Crystal record: Nb2Cd3P4 (P-43m)

This crystal was modelled from Nb2Cd3As4 (P-43m; itself a randomly generated crystal) by replacing As by P.

How was it computed?
Structure relaxed by r2SCAN in the program VASP. Relaxed separately: PBEsol (VASP) and the machine-learned potential MACE-MPA-0.

Computing times, on virtual CPUs of a shared AMD EPYC server
Method | k-points | One run
r2SCAN (VASP) | 5×5×5 | not given
r2SCAN (GPAW) | 5×5×5 | 82 s on 2 CPUs
PBEsol (VASP) | 5×5×5 | not given
MS2 (VASP) | 5×5×5 | not given
MACE-MPA-0 | n/a | under 1 s on 1 CPU
One run is the wall time to compute the 9-atom cell from scratch, at fixed geometry with those k-points, plus any analysis of its bands, orbitals and charges, which differs between methods.

The formation energy's elemental references include orthorhombic P. The density of states is a broadened average over interpolated bands, and can be 20% or more from the value at the Fermi level itself.

Where are the atoms?
The crystal is cubic (P-43m). Its primitive cell in JSON:
{"lattice_angstrom": [[5.8387, 0.0, 0.0], [0.0, 5.8387, 0.0], [0.0, 0.0, 5.8387]], "species": ["P", "P", "P", "P", "Nb", "Nb", "Cd", "Cd", "Cd"], "fractional": [[0.7445, 0.7445, 0.2555], [0.2555, 0.7445, 0.7445], [0.2555, 0.2555, 0.2555], [0.7445, 0.2555, 0.7445], [0.0, 0.0, 0.0], [0.5, 0.5, 0.5], [0.0, 0.0, 0.5], [0.0, 0.5, 0.0], [0.5, 0.0, 0.0]]}

What does the calculation predict?
Method | Formation energy (eV/atom) | Volume per atom (Å³) | Bulk modulus (GPa) | Density of states at E_F (states/eV per atom)
r2SCAN | −0.090 | 22.12 | n/a | 0.63
PBEsol | −0.008 | 21.59 | n/a | 0.66
MACE-MPA-0 | −0.078 | 22.69 | 83 | n/a

It has no band gap in r2SCAN, and the states at the Fermi level are mainly Nb d.

What is known of its stability?
At 0 K, MACE-MPA-0 finds no imaginary vibration in a supercell of 72 atoms.